Relaxed point defects in AsN17Al18 (Pmc21)

Each is one defect in a periodic cell, named by the atoms that it adds and removes. Nearby atoms may have rearranged, and its site needn't be the most stable one. Unless it was free, the lattice is the bulk crystal's, which may come from another functional.

One N vacancy (Al72As4N67, net moment 1 μB), relaxed in r2SCAN:
143
Lattice="0 0 -10.0708 9.5017 0 5.0354 0 -16.3732 10.0708" pbc="T T T"
As 0.043 -1.008 -7.628
N 3.263 -0.893 -7.562
Al 1.928 -1.999 -6.753
N 3.156 -4.581 -5.031
N 4.792 -1.847 -5.046
Al 1.509 -3.744 -4.461
Al 3.259 -0.858 -4.487
Al 3.154 -6.392 -4.431
Al 4.732 -3.662 -4.439
Al 6.34 -0.912 -4.448
N 1.635 -3.788 -2.551
As 0.033 -0.995 -2.639
N 3.262 -0.9 -2.566
N 0.007 -11.799 -2.515
N 1.581 -9.094 -2.514
N 3.171 -6.429 -2.518
N 6.312 -6.437 -2.517
N 7.839 -3.799 -2.53
N 4.739 -3.672 -2.509
N 6.265 -0.899 -2.542
Al 0 -9.98 -1.916
Al 3.18 -9.952 -1.915
Al 1.575 -7.289 -1.912
Al 4.741 -7.304 -1.91
Al 6.279 -4.654 -1.909
Al 3.193 -4.646 -1.915
Al 9.486 -4.584 -1.911
Al 1.913 -2.037 -1.916
Al 7.611 -2.037 -1.91
Al 4.759 -1.834 -1.921
As 0.01 -15.424 -0.09
N 1.791 -2.017 -0.058
N 7.672 -2.04 -0.051
N 1.652 -12.576 -0.011
N -0.001 -9.969 0.002
N 3.178 -9.937 -0.001
N 6.316 -9.949 -0.001
N 1.575 -7.277 0.005
N 4.736 -7.296 -0.002
N 7.898 -7.304 0.004
N 6.264 -4.651 -0.003
N 9.428 -4.66 0.001
N 0.002 -4.56 0.014
N 3.189 -4.63 0.002
N 4.738 -1.852 -0.011
Al 9.488 -1.501 0.062
Al 0.025 -1.364 0.078
Al 1.892 -14.34 0.606
Al 0.007 -11.782 0.594
Al 3.214 -11.72 0.606
Al 6.302 -11.733 0.605
Al 1.579 -9.081 0.602
Al 4.747 -9.07 0.608
Al 7.913 -9.098 0.603
Al 3.171 -6.415 0.606
Al 6.307 -6.431 0.604
Al 9.476 -6.433 0.612
Al 7.829 -3.79 0.604
Al 1.642 -3.743 0.644
Al 4.737 -3.676 0.589
Al 3.191 -0.924 0.605
Al 6.295 -0.927 0.59
N 4.768 -14.505 2.503
N 1.776 -14.355 2.469
N 0.007 -11.796 2.519
N 3.213 -11.735 2.514
N 6.304 -11.737 2.513
N 1.58 -9.091 2.521
N 4.749 -9.079 2.516
N 7.919 -9.096 2.522
N 3.172 -6.424 2.524
N 6.312 -6.438 2.52
N 9.494 -6.405 2.531
N 7.844 -3.803 2.51
N 4.746 -3.673 2.523
N 6.269 -0.902 2.5
Al 0.016 -15.057 2.622
N 1.645 -3.76 2.561
Al 3.212 -15.431 3.106
Al 6.322 -15.439 3.105
Al 4.76 -12.687 3.106
Al 1.647 -12.605 3.12
Al 7.87 -12.611 3.119
Al 0 -9.978 3.118
Al 3.179 -9.95 3.121
Al 6.321 -9.952 3.121
Al 1.572 -7.283 3.121
Al 4.74 -7.302 3.127
Al 7.912 -7.29 3.124
Al 6.281 -4.652 3.126
Al 3.2 -4.636 3.132
Al 9.495 -4.584 3.117
Al 7.629 -2.036 3.118
Al 4.763 -1.834 3.113
As 0.04 -15.502 4.96
N 6.273 -15.451 5.017
N 3.289 -15.405 5.01
N 4.765 -12.671 5.038
N 1.65 -12.577 5.023
N 7.863 -12.572 5.024
N 3.179 -9.933 5.034
N 6.319 -9.924 5.035
N 1.572 -7.281 5.041
N 4.73 -7.271 5.036
N 7.911 -7.27 5.041
N 6.275 -4.628 5.035
N 7.75 -2.013 4.984
Al 4.781 -14.497 5.639
Al 1.892 -14.337 5.64
Al 7.639 -14.335 5.648
Al 0.007 -11.788 5.631
Al 3.215 -11.716 5.64
Al 6.303 -11.707 5.641
Al 1.581 -9.085 5.637
Al 4.744 -9.054 5.642
Al 7.92 -9.077 5.637
Al 6.309 -6.412 5.641
Al 9.497 -6.386 5.637
Al 7.85 -3.764 5.642
N 4.768 -14.506 7.546
N 1.78 -14.354 7.504
N 7.755 -14.361 7.512
N 3.214 -11.735 7.548
N 6.304 -11.736 7.55
N 4.749 -9.08 7.55
Al 0.018 -15.05 7.626
N 7.92 -9.094 7.555
N 9.496 -6.397 7.551
Al 3.207 -15.439 8.14
Al 6.321 -15.443 8.144
Al 4.759 -12.688 8.145
Al 1.649 -12.605 8.158
Al 7.871 -12.608 8.157
Al 6.321 -9.952 8.156
Al 7.914 -7.288 8.155
N 3.259 -15.463 10.05
N 6.267 -15.466 10.05
N 4.756 -12.692 10.074
N 7.87 -12.594 10.059
N 9.5 -9.976 10.074
Al 4.765 -14.529 10.666
Al 7.654 -14.366 10.668
N 7.754 -14.362 12.533
